Relaxed structures from a DFT study of Nb(cyclo[CCHCHCHCH])Cp adsorbed on Si-terminated NbSi2(10-12)

They can include metastable forms and reference structures, such as a clean host or a free molecule. Learned potentials proposed many of the starting structures, and made any amorphous part.

A slab (C10H9Nb37Si80), relaxed in rev-vdW-DF2 with the first 60 atoms held:
136
Lattice="14.3393 0 0 -1.4309 14.2677 0 0 0 25" pbc="T T F"
Si 10.837 1.617 6
Si 6.56 2.243 6.037
Si -0.275 5.184 6
Si 9.787 5.81 6.037
Si 2.952 8.751 6
Si 13.014 9.377 6.037
Si 6.179 12.318 6
Si 1.902 12.944 6.037
Si 13.782 0.504 6.487
Si 2.67 4.071 6.487
Si 5.897 7.638 6.487
Si 9.124 11.205 6.487
Nb 8.364 0.541 6.881
Si 4.105 1.081 6.863
Nb 11.592 4.108 6.881
Si 7.332 4.648 6.863
Nb 0.479 7.675 6.881
Si 10.559 8.215 6.863
Nb 3.706 11.241 6.881
Si -0.553 11.782 6.863
Nb 0.284 2.986 7.313
Nb 3.511 6.553 7.313
Nb 6.738 10.12 7.313
Nb 9.965 13.687 7.313
Nb 1.702 0.082 7.744
Nb 4.929 3.648 7.744
Nb 8.156 7.215 7.744
Nb 11.384 10.782 7.744
Si 9.119 3.031 7.763
Si 12.346 6.598 7.763
Si 1.234 10.165 7.763
Si 4.461 13.732 7.763
Si 12.238 1.901 8.138
Si 1.126 5.468 8.138
Si 4.353 9.035 8.138
Si 7.58 12.602 8.138
Si 6.803 2.023 8.588
Si 2.526 2.649 8.626
Si 10.03 5.59 8.588
Si 5.753 6.216 8.626
Si 13.257 9.157 8.588
Si 8.981 9.783 8.626
Si 2.145 12.724 8.588
Si 12.208 13.35 8.626
Si 9.748 0.911 9.076
Si 12.975 4.478 9.076
Si 1.863 8.045 9.076
Si 5.09 11.611 9.076
Nb 4.331 0.947 9.47
Si 0.071 1.487 9.451
Nb 7.558 4.514 9.47
Si 3.298 5.054 9.451
Nb 10.785 8.081 9.47
Si 6.525 8.621 9.451
Nb -0.327 11.648 9.47
Si 9.753 12.188 9.451
Nb 10.589 3.393 9.901
Nb -0.523 6.959 9.901
Nb 2.704 10.526 9.901
Nb 5.931 14.093 9.901
Nb 12.008 0.485 10.31
Si 5.087 3.425 10.327
Nb 0.901 4.05 10.305
Si 8.307 7.005 10.331
Nb 4.113 7.62 10.289
Si 11.546 10.585 10.316
Si 0.43 14.126 10.321
Nb 7.357 11.18 10.369
Si 8.213 2.31 10.714
Si 11.45 5.836 10.721
Si 0.338 9.451 10.697
Si 3.558 13.012 10.717
Si 2.737 2.429 11.244
Si 12.839 3.061 11.178
Si 1.738 6.625 11.17
Si 9.229 9.537 11.178
Si 4.952 10.219 11.175
Si 12.442 13.139 11.234
Si 8.18 13.758 11.197
Si 5.976 6.028 11.267
Si 5.702 1.334 11.722
Si 8.916 4.925 11.721
Si 12.147 8.525 11.717
Si 1.036 12.034 11.719
Nb 0.323 1.381 12.035
Nb 3.549 4.948 12.04
Nb 6.747 8.518 12.023
Nb 10.026 12.1 12.007
Si 10.509 1.834 12.182
Si 13.753 5.406 12.19
Si 2.585 9.04 12.184
Si 5.767 12.582 12.171
Nb 3.346 0.207 12.41
Nb 6.571 3.793 12.421
Nb 9.836 7.323 12.421
Nb 13.021 10.917 12.422
Nb 7.956 0.82 12.839
Nb 0.118 8.043 12.814
Nb 11.179 4.458 12.938
Si 4.374 7.363 12.913
Nb 3.303 11.578 12.862
Si 12.336 0.168 12.96
Si 1.201 3.786 12.958
Si 7.901 10.72 13.105
Si 4.186 2.633 13.216
Si -0.477 13.342 13.234
Si 7.319 6.291 13.334
Si 10.399 9.856 13.326
Si 8.908 3.133 13.451
Si 12.255 6.851 13.47
Si 4.898 9.693 13.547
Si 12.808 2.551 13.552
Si 1.714 6.178 13.568
Si 1.033 10.419 13.592
Si 7.994 13.092 13.56
Si 4.252 13.968 13.595
Nb 8.373 8.432 14.605
C 10.088 7.039 14.843
H 9.013 5.096 15.037
C 9.968 5.618 15.076
C 11.445 7.358 15.317
H 11.81 8.371 15.495
C 11.153 5.096 15.661
C 12.054 6.167 15.838
H 6.9 10.935 15.923
H 11.308 4.074 16.003
H 5.505 8.621 15.967
H 13.061 6.1 16.249
C 6.556 8.742 16.219
C 7.289 9.96 16.207
C 7.42 7.711 16.697
C 8.607 9.687 16.68
H 7.148 6.669 16.844
H 9.405 10.416 16.796
C 8.676 8.304 17.001
H 9.542 7.787 17.405

A slab (C10H9Nb37Si80), relaxed in rev-vdW-DF2 with the first 60 atoms held:
136
Lattice="14.3393 0 0 -1.4309 14.2677 0 0 0 25" pbc="T T F"
Si 10.837 1.617 6
Si 6.56 2.243 6.037
Si -0.275 5.184 6
Si 9.787 5.81 6.037
Si 2.952 8.751 6
Si 13.014 9.377 6.037
Si 6.179 12.318 6
Si 1.902 12.944 6.037
Si 13.782 0.504 6.487
Si 2.67 4.071 6.487
Si 5.897 7.638 6.487
Si 9.124 11.205 6.487
Nb 8.364 0.541 6.881
Si 4.105 1.081 6.863
Nb 11.592 4.108 6.881
Si 7.332 4.648 6.863
Nb 0.479 7.675 6.881
Si 10.559 8.215 6.863
Nb 3.706 11.241 6.881
Si -0.553 11.782 6.863
Nb 0.284 2.986 7.313
Nb 3.511 6.553 7.313
Nb 6.738 10.12 7.313
Nb 9.965 13.687 7.313
Nb 1.702 0.082 7.744
Nb 4.929 3.648 7.744
Nb 8.156 7.215 7.744
Nb 11.384 10.782 7.744
Si 9.119 3.031 7.763
Si 12.346 6.598 7.763
Si 1.234 10.165 7.763
Si 4.461 13.732 7.763
Si 12.238 1.901 8.138
Si 1.126 5.468 8.138
Si 4.353 9.035 8.138
Si 7.58 12.602 8.138
Si 6.803 2.023 8.588
Si 2.526 2.649 8.626
Si 10.03 5.59 8.588
Si 5.753 6.216 8.626
Si 13.257 9.157 8.588
Si 8.981 9.783 8.626
Si 2.145 12.724 8.588
Si 12.208 13.35 8.626
Si 9.748 0.911 9.076
Si 12.975 4.478 9.076
Si 1.863 8.045 9.076
Si 5.09 11.611 9.076
Nb 4.331 0.947 9.47
Si 0.071 1.487 9.451
Nb 7.558 4.514 9.47
Si 3.298 5.054 9.451
Nb 10.785 8.081 9.47
Si 6.525 8.621 9.451
Nb -0.327 11.648 9.47
Si 9.753 12.188 9.451
Nb 10.589 3.393 9.901
Nb -0.523 6.959 9.901
Nb 2.704 10.526 9.901
Nb 5.931 14.093 9.901
Nb 12.011 0.499 10.325
Si 5.079 3.424 10.317
Nb 0.887 4.059 10.297
Si 8.321 7.004 10.317
Nb 4.126 7.631 10.303
Si 11.542 10.554 10.327
Nb 7.348 11.196 10.306
Si 0.419 14.126 10.326
Si 8.218 2.288 10.695
Si 11.458 5.87 10.699
Si 0.333 9.434 10.717
Si 3.561 13.006 10.711
Si 1.714 6.576 11.122
Si 12.834 3.101 11.242
Si 5.96 6 11.228
Si 4.953 10.202 11.167
Si 8.182 13.764 11.185
Si 2.722 2.425 11.251
Si 9.176 9.558 11.253
Si 12.409 13.127 11.254
Si 5.701 1.329 11.707
Si 8.929 4.91 11.686
Si 12.16 8.45 11.714
Si 1.038 12.027 11.71
Nb 0.294 1.385 12.046
Nb 3.551 4.951 12.032
Nb 6.754 8.52 12.043
Nb 9.986 12.074 12.044
Si 10.475 1.887 12.194
Si 13.666 5.472 12.17
Si 2.585 9.052 12.221
Si 5.803 12.595 12.214
Nb 3.35 0.201 12.41
Nb 6.557 3.79 12.404
Nb 9.819 7.327 12.399
Nb 13.032 10.899 12.412
Nb 7.955 0.859 12.844
Si 1.24 3.814 12.881
Nb 11.17 4.456 12.89
Si 4.44 7.431 12.928
Nb 0.066 8.019 12.864
Si 7.625 10.913 12.942
Nb 3.297 11.585 12.864
Si 12.263 0.227 12.958
Si 4.197 2.63 13.215
Si 7.412 6.221 13.205
Si 10.636 9.75 13.215
Si -0.467 13.343 13.214
Si 8.835 3.226 13.499
Si 2.097 6.638 13.501
Si 4.995 9.842 13.58
Si 1.019 10.443 13.612
Si 8.113 13.264 13.579
Si 4.251 13.992 13.598
Si 12.796 2.527 13.692
Si 12.172 6.769 13.738
C 10.01 3.797 14.939
H 0.522 5.4 14.976
H 10.493 1.625 15.455
H 9.525 5.923 15.54
H 0.604 2.796 15.743
Nb 12.134 4.22 15.683
C 10.426 2.659 15.788
C 9.866 4.934 15.839
C 0.038 4.965 15.845
C 0.075 3.6 16.248
C 13.63 5.707 16.814
H 13.465 6.781 16.799
C 10.539 3.131 17.112
C 10.215 4.521 17.139
C 13.653 3.484 17.439
C 13.193 4.788 17.8
H 10.831 2.537 17.975
H 13.476 2.566 17.994
H 10.237 5.16 18.02
H 12.601 5.028 18.679

A slab (C10H9Nb37Si80), relaxed in rev-vdW-DF2 with the first 60 atoms held:
136
Lattice="14.3393 0 0 -1.4309 14.2677 0 0 0 25" pbc="T T F"
Si 10.837 1.617 6
Si 6.56 2.243 6.037
Si -0.275 5.184 6
Si 9.787 5.81 6.037
Si 2.952 8.751 6
Si 13.014 9.377 6.037
Si 6.179 12.318 6
Si 1.902 12.944 6.037
Si 13.782 0.504 6.487
Si 2.67 4.071 6.487
Si 5.897 7.638 6.487
Si 9.124 11.205 6.487
Nb 8.364 0.541 6.881
Si 4.105 1.081 6.863
Nb 11.592 4.108 6.881
Si 7.332 4.648 6.863
Nb 0.479 7.675 6.881
Si 10.559 8.215 6.863
Nb 3.706 11.241 6.881
Si -0.553 11.782 6.863
Nb 0.284 2.986 7.313
Nb 3.511 6.553 7.313
Nb 6.738 10.12 7.313
Nb 9.965 13.687 7.313
Nb 1.702 0.082 7.744
Nb 4.929 3.648 7.744
Nb 8.156 7.215 7.744
Nb 11.384 10.782 7.744
Si 9.119 3.031 7.763
Si 12.346 6.598 7.763
Si 1.234 10.165 7.763
Si 4.461 13.732 7.763
Si 12.238 1.901 8.138
Si 1.126 5.468 8.138
Si 4.353 9.035 8.138
Si 7.58 12.602 8.138
Si 6.803 2.023 8.588
Si 2.526 2.649 8.626
Si 10.03 5.59 8.588
Si 5.753 6.216 8.626
Si 13.257 9.157 8.588
Si 8.981 9.783 8.626
Si 2.145 12.724 8.588
Si 12.208 13.35 8.626
Si 9.748 0.911 9.076
Si 12.975 4.478 9.076
Si 1.863 8.045 9.076
Si 5.09 11.611 9.076
Nb 4.331 0.947 9.47
Si 0.071 1.487 9.451
Nb 7.558 4.514 9.47
Si 3.298 5.054 9.451
Nb 10.785 8.081 9.47
Si 6.525 8.621 9.451
Nb -0.327 11.648 9.47
Si 9.753 12.188 9.451
Nb 10.589 3.393 9.901
Nb -0.523 6.959 9.901
Nb 2.704 10.526 9.901
Nb 5.931 14.093 9.901
Nb 12.006 0.498 10.299
Si 5.087 3.426 10.319
Nb 0.896 4.051 10.3
Si 8.306 6.986 10.331
Nb 4.128 7.619 10.299
Si 11.538 10.568 10.323
Nb 7.35 11.2 10.328
Si 0.438 14.135 10.323
Si 8.217 2.308 10.706
Si 11.458 5.86 10.71
Si 0.333 9.427 10.7
Si 3.566 13.004 10.713
Si 2.735 2.423 11.246
Si 12.833 3.061 11.168
Si 1.737 6.606 11.169
Si 9.16 9.526 11.153
Si 4.96 10.207 11.192
Si 8.159 13.797 11.19
Si 5.961 6 11.26
Si 12.394 13.126 11.264
Si 5.702 1.331 11.708
Si 8.943 4.904 11.701
Si 12.172 8.464 11.698
Si 1.015 12.021 11.776
Nb 0.301 1.396 12.028
Nb 3.547 4.934 12.036
Nb 9.966 12.135 11.999
Nb 6.77 8.518 12.052
Si 10.449 1.9 12.222
Si 13.714 5.444 12.193
Si 2.607 8.976 12.155
Si 5.799 12.603 12.209
Nb 3.36 0.198 12.412
Nb 6.587 3.774 12.4
Nb 9.828 7.346 12.424
Nb 13.018 10.86 12.447
Nb 0.103 7.976 12.819
Nb 3.305 11.584 12.849
Si 12.25 0.248 12.928
Nb 7.955 0.897 12.864
Si 1.178 3.774 12.945
Nb 11.193 4.443 12.861
Si 4.406 7.335 12.936
Si 7.673 10.905 12.984
Si 4.185 2.633 13.216
Si 7.448 6.211 13.216
Si 10.33 9.925 13.205
Si -0.465 13.435 13.201
Si 12.846 2.638 13.57
Si 8.92 3.305 13.604
Si 1.702 6.13 13.576
Si 12.158 6.739 13.605
Si 4.867 9.692 13.586
Si 1.038 10.316 13.6
Si 8.058 13.262 13.587
Si 4.261 13.986 13.586
Nb 12.118 9.112 14.679
C -0.851 10.981 14.72
C -1.07 12.464 14.905
H 12.219 12.793 14.949
C 0.344 10.703 15.538
H 9.654 7.55 15.888
H 0.602 9.695 15.882
C -0.148 12.905 15.965
C 10.506 8.123 16.245
H 9.712 10.216 16.298
C 0.673 11.878 16.323
H -0.089 13.933 16.324
C 10.542 9.531 16.454
H 12.062 6.544 16.571
C 11.78 7.594 16.593
C 11.841 9.876 16.923
C 12.608 8.672 17.007
H 1.479 11.923 17.054
H 12.181 10.87 17.201
H -0.709 8.585 17.362

A slab (C10H9Nb37Si80), relaxed in rev-vdW-DF2 with the first 60 atoms held:
136
Lattice="14.3393 0 0 -1.4309 14.2677 0 0 0 25" pbc="T T F"
Si 10.837 1.617 6
Si 6.56 2.243 6.037
Si -0.275 5.184 6
Si 9.787 5.81 6.037
Si 2.952 8.751 6
Si 13.014 9.377 6.037
Si 6.179 12.318 6
Si 1.902 12.944 6.037
Si 13.782 0.504 6.487
Si 2.67 4.071 6.487
Si 5.897 7.638 6.487
Si 9.124 11.205 6.487
Nb 8.364 0.541 6.881
Si 4.105 1.081 6.863
Nb 11.592 4.108 6.881
Si 7.332 4.648 6.863
Nb 0.479 7.675 6.881
Si 10.559 8.215 6.863
Nb 3.706 11.241 6.881
Si -0.553 11.782 6.863
Nb 0.284 2.986 7.313
Nb 3.511 6.553 7.313
Nb 6.738 10.12 7.313
Nb 9.965 13.687 7.313
Nb 1.702 0.082 7.744
Nb 4.929 3.648 7.744
Nb 8.156 7.215 7.744
Nb 11.384 10.782 7.744
Si 9.119 3.031 7.763
Si 12.346 6.598 7.763
Si 1.234 10.165 7.763
Si 4.461 13.732 7.763
Si 12.238 1.901 8.138
Si 1.126 5.468 8.138
Si 4.353 9.035 8.138
Si 7.58 12.602 8.138
Si 6.803 2.023 8.588
Si 2.526 2.649 8.626
Si 10.03 5.59 8.588
Si 5.753 6.216 8.626
Si 13.257 9.157 8.588
Si 8.981 9.783 8.626
Si 2.145 12.724 8.588
Si 12.208 13.35 8.626
Si 9.748 0.911 9.076
Si 12.975 4.478 9.076
Si 1.863 8.045 9.076
Si 5.09 11.611 9.076
Nb 4.331 0.947 9.47
Si 0.071 1.487 9.451
Nb 7.558 4.514 9.47
Si 3.298 5.054 9.451
Nb 10.785 8.081 9.47
Si 6.525 8.621 9.451
Nb -0.327 11.648 9.47
Si 9.753 12.188 9.451
Nb 10.589 3.393 9.901
Nb -0.523 6.959 9.901
Nb 2.704 10.526 9.901
Nb 5.931 14.093 9.901
Nb 12.004 0.494 10.314
Si 5.086 3.42 10.323
Nb 0.9 4.065 10.332
Si 8.307 6.983 10.323
Nb 4.127 7.628 10.302
Si 11.549 10.56 10.329
Nb 7.341 11.2 10.307
Si 0.424 14.118 10.326
Si 8.219 2.308 10.712
Si 11.435 5.863 10.716
Si 0.334 9.456 10.691
Si 3.558 13.004 10.72
Si 1.762 6.659 11.131
Si 2.742 2.41 11.225
Si 12.836 3.079 11.207
Si 9.15 9.545 11.192
Si 4.949 10.192 11.167
Si 12.401 13.112 11.247
Si 8.172 13.777 11.184
Si 5.955 5.995 11.261
Si 5.703 1.322 11.709
Si 8.939 4.894 11.715
Si 12.163 8.444 11.684
Si 1.03 12.008 11.729
Nb 0.292 1.361 12.042
Nb 3.54 4.94 12.039
Nb 6.76 8.513 12.034
Nb 9.968 12.082 12.03
Si 10.455 1.91 12.217
Si 13.635 5.477 12.215
Si 2.546 9.039 12.168
Si 5.796 12.605 12.215
Nb 3.348 0.192 12.415
Nb 6.583 3.767 12.409
Nb 9.8 7.348 12.414
Nb 13.029 10.876 12.443
Nb 0.075 8.003 12.814
Nb 7.958 0.889 12.865
Nb 11.194 4.469 12.89
Si 4.387 7.382 12.927
Si 7.6 10.937 12.94
Nb 3.291 11.579 12.874
Si 12.255 0.201 12.957
Si 1.199 3.657 12.968
Si 10.562 9.784 13.117
Si 4.185 2.634 13.211
Si 7.435 6.202 13.212
Si -0.48 13.335 13.205
Si 1.548 5.936 13.393
Si 12.72 2.534 13.591
Si 8.915 3.299 13.611
Si 5.019 9.812 13.564
Si 8.13 13.3 13.582
Si 4.257 13.999 13.607
Si 12.095 6.972 13.697
Si 1.05 10.406 13.728
C 1.045 7.044 14.883
H 12.203 11.348 14.897
H 2.716 8.548 15.203
Nb -0.391 8.727 15.519
C 1.872 7.997 15.616
H -0.562 5.638 15.674
C 12.506 10.672 15.697
H 10.83 9.184 15.78
C 0.127 6.456 15.872
C 11.748 9.581 16.207
H 0.03 11.676 16.465
C -0.701 10.877 16.556
C 1.442 8.011 16.955
C 0.392 7.054 17.116
C 12.397 9.102 17.367
C -0.79 9.916 17.594
H 1.856 8.638 17.742
H -0.126 6.839 18.048
H 12.058 8.274 17.985
H -0.102 9.819 18.43
